Relaxed crystal structures

ScTiO3 (R-3), relaxed in r2SCAN:
{"group": "R-3", "cell": {"a": 5.237, "c": 14.01}, "sites": [["Sc", "6c", 0, 0, 0.3552], ["Ti", "6c", 0, 0, 0.1512], ["O", "18f", 0.3086, 0.0083, 0.2478]]}

ScVO3 (R-3), relaxed in r2SCAN:
{"group": "R-3", "cell": {"a": 5.178, "c": 14.046}, "sites": [["Sc", "6c", 0, 0, 0.3594], ["V", "6c", 0, 0, 0.1516], ["O", "18f", 0.3053, 0.0104, 0.2478]]}

MnHfO3 (R-3), relaxed in r2SCANh:
{"group": "R-3", "cell": {"a": 5.394, "c": 14.401}, "sites": [["Mn", "6c", 0, 0, 0.3608], ["Hf", "6c", 0, 0, 0.1472], ["O", "18f", 0.3078, 0.0161, 0.2463]]}
